Relaxed structures: Fm-3m HfN(100) on Fm-3m Cu(100)

8 cells of HfN(100) on 13 of Cu(100), with [010] along [015]; the film is strained by +0.8% and +0.8% in the plane and +0.0% along its normal. The learned potential PET-MAD placed the film on the substrate, for up to three pairs of terminations. DFT then relaxed up to 6 Å on each side of the interface, with the rest of the substrate held and the rest of the film rigid, and the same atoms of each slab alone.

The interface (91 Cu, 48 Hf and 48 N atoms), relaxed in r2SCAN+rVV10:
187
Lattice="-7.5718 -5.0479 0 5.0479 -7.5718 0 0 0 38.4" pbc="T T F"
Cu -2.524 -10.097 7.032
Cu 0 -10.097 7.032
Cu -5.048 -7.573 7.032
Cu -2.524 -7.573 7.032
Cu 0 -7.573 7.032
Cu 2.524 -7.573 7.032
Cu -5.048 -5.049 7.032
Cu -2.524 -5.049 7.032
Cu 0 -5.049 7.032
Cu 2.524 -5.049 7.032
Cu -2.524 -2.525 7.032
Cu 0 -2.525 7.032
Cu 0 -0.001 7.032
Cu -1.263 -11.359 8.75
Cu -3.787 -8.835 8.75
Cu -1.263 -8.835 8.75
Cu 1.261 -8.835 8.75
Cu -6.31 -6.311 8.75
Cu -3.787 -6.311 8.75
Cu -1.263 -6.311 8.75
Cu 1.261 -6.311 8.75
Cu 3.785 -6.311 8.75
Cu -3.787 -3.787 8.75
Cu -1.263 -3.787 8.75
Cu 1.261 -3.787 8.75
Cu -1.263 -1.263 8.75
Cu -2.523 -10.095 10.528
Cu 0.001 -10.095 10.528
Cu -5.047 -7.571 10.528
Cu -2.523 -7.571 10.528
Cu 0.001 -7.571 10.528
Cu 2.525 -7.571 10.528
Cu -7.571 -5.047 10.528
Cu -5.047 -5.047 10.528
Cu -2.523 -5.047 10.528
Cu 0.001 -5.047 10.528
Cu 2.525 -5.047 10.528
Cu -2.523 -2.523 10.528
Cu 0.001 -2.523 10.528
Cu -1.262 -11.358 12.282
Cu -3.786 -8.834 12.282
Cu -1.262 -8.834 12.282
Cu 1.262 -8.834 12.282
Cu -6.31 -6.31 12.282
Cu -3.786 -6.31 12.282
Cu -1.262 -6.31 12.282
Cu 1.262 -6.31 12.282
Cu 3.786 -6.31 12.282
Cu -3.786 -3.786 12.282
Cu -1.262 -3.786 12.282
Cu 1.262 -3.786 12.282
Cu -1.262 -1.262 12.282
Cu -2.583 -10.084 14.041
Cu 0.001 -10.093 14.005
Cu -2.557 -7.562 14.049
Cu 0.011 -7.512 14.042
Cu 2.533 -7.535 14.049
Cu -5.058 -5.105 14.04
Cu -2.487 -5.057 14.049
Cu -2.465 -2.533 14.041
Cu -0.01 -0.033 14.049
Cu -5.078 -7.612 14.091
Cu 0.033 -5.009 14.092
Cu 2.484 -5.016 14.093
Cu 0.04 -2.555 14.09
Cu -1.291 -11.369 15.677
Cu -1.276 -8.803 15.681
Cu 1.292 -8.815 15.681
Cu -3.769 -3.814 15.677
Cu -3.808 -6.358 15.808
Cu -1.236 -6.26 15.813
Cu 3.736 -6.283 15.812
Cu -1.213 -1.284 15.809
Cu -3.874 -8.835 15.913
Cu -6.308 -6.398 15.906
Cu 1.26 -6.218 15.918
Cu -1.169 -3.783 15.91
Cu 1.265 -3.784 16.255
Cu 0.004 -10.095 17.294
Cu -2.465 -10.058 17.436
Cu 0.036 -7.626 17.439
Cu -5.086 -4.991 17.426
Cu -2.575 -2.561 17.43
Cu -2.526 -12.497 17.487
Cu 2.527 -7.694 17.498
Cu -2.402 -7.568 17.494
Cu -2.646 -5.049 17.49
Cu -4.817 -7.529 17.908
Cu 2.562 -5.275 17.916
Cu -0.23 -5.071 17.914
Cu -0.027 -2.288 17.907
Hf 0.011 -10.074 19.917
Hf -3.124 -9.405 19.945
Hf 3.799 -7.549 19.939
Hf 0.681 -6.941 19.946
Hf -2.513 -6.29 19.939
Hf -5.705 -5.638 19.943
Hf -1.903 -3.172 19.944
Hf 1.271 -3.766 19.961
N -1.887 -11.32 20.147
N 1.912 -8.828 20.147
N -1.234 -8.175 20.147
N -4.431 -7.531 20.096
N 2.555 -5.633 20.096
N -0.597 -5.049 20.096
N -3.791 -4.403 20.148
N -0.01 -1.896 20.096
N 0.012 -10.075 22.177
N -3.143 -9.429 22.179
N 3.798 -7.55 22.176
N 0.657 -6.921 22.179
N -2.513 -6.289 22.176
N -5.682 -5.657 22.178
N 1.272 -3.765 22.183
N -1.883 -3.148 22.179
Hf -1.884 -11.33 22.323
Hf 1.907 -8.819 22.323
Hf -1.244 -8.179 22.323
Hf -4.412 -7.541 22.315
Hf 2.545 -5.652 22.315
Hf -0.615 -5.037 22.315
Hf -3.782 -4.399 22.323
Hf 0.001 -1.877 22.315
Hf 0.012 -10.075 24.515
Hf -3.14 -9.444 24.512
Hf 3.797 -7.55 24.511
Hf 0.642 -6.923 24.512
Hf -2.513 -6.289 24.511
Hf -5.668 -5.654 24.512
Hf 1.273 -3.765 24.512
Hf -1.885 -3.133 24.512
N -1.882 -11.338 24.602
N 1.905 -8.811 24.602
N -1.252 -8.181 24.602
N -4.407 -7.552 24.586
N 2.533 -5.656 24.586
N -0.618 -5.024 24.586
N -3.773 -4.396 24.602
N 0.013 -1.873 24.586
Hf -1.882 -11.336 26.786
N 0.011 -10.074 26.786
N -3.144 -9.443 26.786
Hf 1.904 -8.812 26.786
Hf -1.251 -8.181 26.786
Hf -4.406 -7.55 26.786
N 3.797 -7.55 26.786
N 0.642 -6.919 26.786
N -2.513 -6.288 26.786
N -5.668 -5.657 26.786
Hf 2.535 -5.657 26.786
Hf -0.62 -5.026 26.786
Hf -3.775 -4.395 26.786
N 1.273 -3.764 26.786
N -1.882 -3.133 26.786
Hf 0.011 -1.871 26.786
Hf 0.012 -10.075 29.032
Hf -3.142 -9.444 29.032
Hf 3.798 -7.551 29.032
Hf 0.644 -6.92 29.032
Hf -2.511 -6.289 29.032
Hf -5.666 -5.658 29.032
Hf 1.274 -3.765 29.032
Hf -1.881 -3.134 29.032
N -1.879 -11.337 29.056
N 1.907 -8.813 29.056
N -1.248 -8.182 29.056
N -4.403 -7.551 29.056
N 2.538 -5.658 29.056
N -0.617 -5.027 29.056
N -3.772 -4.396 29.056
N 0.014 -1.872 29.056
Hf -1.878 -11.336 31.186
Hf 1.908 -8.812 31.186
Hf -1.247 -8.181 31.186
Hf -4.402 -7.551 31.186
Hf 2.539 -5.658 31.186
Hf -0.616 -5.027 31.186
Hf -3.771 -4.396 31.186
Hf 0.015 -1.872 31.186
N 0.016 -10.075 31.379
N -3.139 -9.444 31.379
N 3.802 -7.551 31.379
N 0.647 -6.92 31.379
N -2.508 -6.289 31.379
N -5.663 -5.659 31.379
N 1.278 -3.766 31.379
N -1.877 -3.135 31.379

The strained slab of Fm-3m HfN(100) alone (48 Hf and 48 N atoms), relaxed in r2SCAN+rVV10:
96
Lattice="-7.5718 -5.0479 0 5.0479 -7.5718 0 0 0 25.6" pbc="T T F"
N -1.88 -11.33 7.139
N 1.906 -8.806 7.139
N -1.249 -8.175 7.139
N -4.403 -7.544 7.139
N 2.537 -5.651 7.139
N -0.618 -5.02 7.139
N -3.772 -4.389 7.139
N 0.013 -1.865 7.139
Hf 0.013 -10.068 7.312
Hf -3.142 -9.437 7.312
Hf 3.799 -7.544 7.312
Hf 0.644 -6.913 7.312
Hf -2.511 -6.282 7.312
Hf -5.666 -5.651 7.312
Hf 1.275 -3.758 7.312
Hf -1.88 -3.127 7.312
N 0.013 -10.068 9.398
N -3.142 -9.437 9.398
N 3.799 -7.544 9.398
N 0.644 -6.913 9.398
N -2.511 -6.282 9.398
N -5.666 -5.651 9.398
N 1.275 -3.758 9.398
N -1.88 -3.127 9.398
Hf -1.88 -11.329 9.493
Hf 1.906 -8.805 9.493
Hf -1.249 -8.175 9.493
Hf -4.404 -7.544 9.493
Hf 2.537 -5.651 9.493
Hf -0.618 -5.019 9.493
Hf -3.773 -4.389 9.493
Hf 0.013 -1.865 9.493
Hf 0.013 -10.067 11.634
Hf -3.142 -9.436 11.634
Hf 3.799 -7.543 11.634
Hf 0.644 -6.912 11.634
Hf -2.511 -6.281 11.634
Hf -5.666 -5.65 11.634
Hf 1.275 -3.757 11.634
Hf -1.88 -3.126 11.634
N -1.88 -11.329 11.74
N 1.906 -8.805 11.74
N -1.249 -8.174 11.74
N -4.404 -7.543 11.74
N 2.537 -5.65 11.74
N -0.618 -5.019 11.74
N -3.773 -4.388 11.74
N 0.013 -1.864 11.74
Hf -1.88 -11.329 13.92
N 0.013 -10.067 13.92
N -3.142 -9.436 13.92
Hf 1.906 -8.805 13.92
Hf -1.249 -8.174 13.92
Hf -4.404 -7.543 13.92
N 3.799 -7.543 13.92
N 0.644 -6.912 13.92
N -2.511 -6.281 13.92
N -5.666 -5.65 13.92
Hf 2.537 -5.65 13.92
Hf -0.618 -5.019 13.92
Hf -3.773 -4.388 13.92
N 1.275 -3.757 13.92
N -1.88 -3.126 13.92
Hf 0.013 -1.864 13.92
N -1.877 -11.33 16.189
Hf 0.014 -10.068 16.166
Hf -3.14 -9.437 16.166
N 1.909 -8.806 16.189
N -1.246 -8.175 16.189
N -4.401 -7.544 16.189
Hf 3.8 -7.544 16.166
Hf 0.645 -6.913 16.166
Hf -2.51 -6.282 16.166
Hf -5.664 -5.651 16.166
N 2.54 -5.651 16.189
N -0.615 -5.02 16.189
N -3.77 -4.389 16.189
Hf 1.276 -3.758 16.166
Hf -1.879 -3.127 16.166
N 0.016 -1.865 16.189
Hf -1.876 -11.329 18.32
Hf 1.91 -8.805 18.32
Hf -1.245 -8.174 18.32
Hf -4.4 -7.543 18.32
Hf 2.541 -5.65 18.32
Hf -0.614 -5.019 18.32
Hf -3.769 -4.388 18.32
Hf 0.017 -1.865 18.32
N 0.018 -10.068 18.512
N -3.137 -9.437 18.512
N 3.804 -7.544 18.512
N 0.649 -6.913 18.512
N -2.506 -6.282 18.512
N -5.661 -5.651 18.512
N 1.28 -3.758 18.512
N -1.875 -3.127 18.512
